Relaxed structures from a DFT study of Zn on Ta's site in TaN (P-6m2)

They can include metastable forms and reference structures, such as a clean host or a free molecule. Learned potentials proposed many of the starting structures, and made any amorphous part.

A periodic cell (N48Ta47Zn), relaxed in PBEsol:
96
Lattice="0 -10.1294 0 -8.7723 5.0647 0 0 0 -11.4834" pbc="T T T"
N -2.917 -8.442 -10.051
N -0.002 -8.435 -10.051
N -4.395 -5.914 -10.053
N -1.466 -5.914 -10.051
N -5.846 -3.371 -10.051
N -2.93 -3.377 -10.051
N -7.31 -0.834 -10.053
N -4.382 -0.85 -10.051
N -1.453 -0.85 -10.053
N -7.31 -5.838 -9.986
N -0.062 -3.412 -9.986
N -5.786 1.652 -9.986
Ta -7.31 2.532 -8.652
Ta -1.462 -7.597 -8.614
Ta -8.766 -5.059 -8.614
Ta -5.854 -5.059 -8.614
Ta -2.929 -5.068 -8.612
Ta -0.008 -5.063 -8.614
Ta -7.31 -2.527 -8.612
Ta -4.386 -2.533 -8.614
Ta -1.464 -2.541 -8.614
Ta -5.84 0.002 -8.614
Ta -2.919 -0.003 -8.612
Ta -4.384 2.524 -8.614
N 0.001 -8.44 -7.175
N -4.387 -5.91 -7.173
N -1.463 -5.91 -7.175
N -5.848 -3.375 -7.175
N -2.925 -3.378 -7.175
N -7.31 -0.843 -7.173
N -4.385 -0.845 -7.175
N -1.461 -0.845 -7.173
N -8.766 1.691 -7.181
N -5.854 1.691 -7.181
N -2.923 1.687 -7.175
N -7.31 4.214 -7.181
Ta -1.462 -7.597 -5.743
Ta -5.848 -5.067 -5.743
Ta -2.924 -5.065 -5.743
Ta -7.31 -2.532 -5.743
Ta -4.386 -2.533 -5.743
Ta -1.46 -2.532 -5.743
Ta -8.771 0.001 -5.743
Ta -5.85 0.001 -5.743
Ta -2.924 0 -5.743
Ta 0 -0.002 -5.743
Ta -7.31 2.532 -5.742
Ta -4.387 2.533 -5.743
N 0.001 -8.44 -4.31
N -4.387 -5.91 -4.312
N -1.463 -5.91 -4.31
N -5.848 -3.375 -4.31
N -2.925 -3.378 -4.31
N -7.31 -0.843 -4.313
N -4.385 -0.845 -4.31
N -1.461 -0.845 -4.313
N -8.767 1.691 -4.304
N -5.854 1.691 -4.304
N -2.923 1.687 -4.31
N -7.31 4.214 -4.304
Ta -1.462 -7.597 -2.871
Ta -8.766 -5.059 -2.871
Ta -5.854 -5.059 -2.871
Ta -2.929 -5.068 -2.873
Ta -0.008 -5.063 -2.871
Ta -7.31 -2.527 -2.873
Ta -4.386 -2.533 -2.871
Ta -1.464 -2.541 -2.871
Ta -5.84 0.002 -2.871
Ta -2.919 -0.003 -2.873
Ta -4.384 2.524 -2.871
Ta -7.31 2.532 -2.833
N -7.31 -5.837 -1.499
N -0.062 -3.413 -1.499
N -5.786 1.652 -1.5
N -2.917 -8.442 -1.434
N -0.002 -8.436 -1.434
N -4.395 -5.914 -1.432
N -1.466 -5.914 -1.434
N -5.846 -3.371 -1.434
N -2.93 -3.377 -1.434
N -7.31 -0.834 -1.432
N -4.382 -0.85 -1.434
N -1.453 -0.85 -1.432
Ta -1.462 -7.597 -0.001
Ta -5.866 -5.079 -0.001
Ta -2.931 -5.069 -0.001
Ta -7.31 -2.524 -0.001
Ta -4.386 -2.533 -0.001
Ta -1.44 -2.541 -0.001
Ta -8.769 0.023 -0.001
Ta -5.851 0.023 -0.001
Ta -2.917 -0.004 -0.001
Zn -7.309 2.534 -0.001
Ta -4.408 2.523 -0.001
Ta -8.754 5.051 -0.001

A periodic cell (N48Ta47Zn, net moment 2 μB), relaxed in r2SCAN:
96
Lattice="0 -10.1722 0 -8.8094 5.0861 0 0 0 -11.5388" pbc="T T T"
N -2.931 -8.477 -10.101
N -0.002 -8.472 -10.101
N -4.413 -5.939 -10.103
N -1.471 -5.938 -10.101
N -5.871 -3.386 -10.101
N -2.942 -3.391 -10.101
N -4.402 -0.852 -10.101
N -1.46 -0.853 -10.103
N -7.341 -0.838 -10.103
N -7.341 -5.869 -10.043
N -0.056 -3.423 -10.043
N -5.817 1.663 -10.043
Ta -1.468 -7.629 -8.654
Ta -8.803 -5.081 -8.655
Ta -5.879 -5.081 -8.655
Ta -2.942 -5.089 -8.653
Ta -0.008 -5.083 -8.655
Ta -1.47 -2.551 -8.655
Ta -7.341 -2.537 -8.653
Ta -4.405 -2.543 -8.654
Ta -5.865 0.003 -8.655
Ta -2.931 -0.003 -8.653
Ta -7.341 2.543 -8.693
Ta -4.403 2.535 -8.655
N 0.001 -8.476 -7.21
N -4.406 -5.935 -7.208
N -1.47 -5.934 -7.21
N -5.873 -3.39 -7.21
N -2.937 -3.392 -7.21
N -7.341 -0.846 -7.208
N -4.403 -0.848 -7.21
N -1.467 -0.849 -7.208
N -8.805 1.698 -7.217
N -5.878 1.698 -7.217
N -2.936 1.694 -7.21
N -7.341 4.233 -7.217
Ta -1.468 -7.629 -5.769
Ta -5.873 -5.087 -5.769
Ta -2.937 -5.087 -5.769
Ta -7.341 -2.542 -5.769
Ta -4.405 -2.543 -5.769
Ta -1.467 -2.542 -5.769
Ta -8.808 0.001 -5.769
Ta -5.874 0.001 -5.769
Ta -2.936 0 -5.769
Ta 0 -0.001 -5.769
Ta -7.341 2.543 -5.769
Ta -4.406 2.544 -5.769
N 0.001 -8.476 -4.329
N -4.406 -5.935 -4.331
N -1.47 -5.934 -4.329
N -5.873 -3.39 -4.329
N -2.937 -3.392 -4.329
N -7.341 -0.846 -4.331
N -4.403 -0.848 -4.329
N -1.467 -0.849 -4.331
N -8.805 1.698 -4.322
N -5.878 1.698 -4.322
N -2.936 1.694 -4.329
N -7.341 4.233 -4.322
Ta -1.468 -7.629 -2.885
Ta -8.803 -5.081 -2.884
Ta -5.879 -5.081 -2.884
Ta -2.942 -5.089 -2.886
Ta -0.008 -5.083 -2.884
Ta -1.47 -2.551 -2.884
Ta -7.341 -2.537 -2.886
Ta -4.405 -2.543 -2.885
Ta -5.865 0.003 -2.884
Ta -2.931 -0.003 -2.886
Ta -4.403 2.535 -2.884
Ta -7.341 2.543 -2.845
N -7.341 -5.869 -1.495
N -0.056 -3.423 -1.495
N -5.817 1.663 -1.495
N -2.931 -8.477 -1.438
N -0.002 -8.472 -1.438
N -4.413 -5.939 -1.435
N -1.471 -5.938 -1.438
N -5.871 -3.386 -1.438
N -2.942 -3.391 -1.438
N -4.402 -0.852 -1.438
N -1.46 -0.853 -1.435
N -7.341 -0.838 -1.435
Ta -1.468 -7.629 0
Ta -8.792 -5.09 0
Ta -5.89 -5.09 0
Ta -2.943 -5.09 0
Ta -0.005 -5.069 0
Ta -1.456 -2.556 0
Ta -7.341 -2.535 0
Ta -4.405 -2.543 0
Ta -5.868 0.017 0
Ta -2.93 -0.004 0
Zn -7.341 2.543 0
Ta -4.417 2.53 0
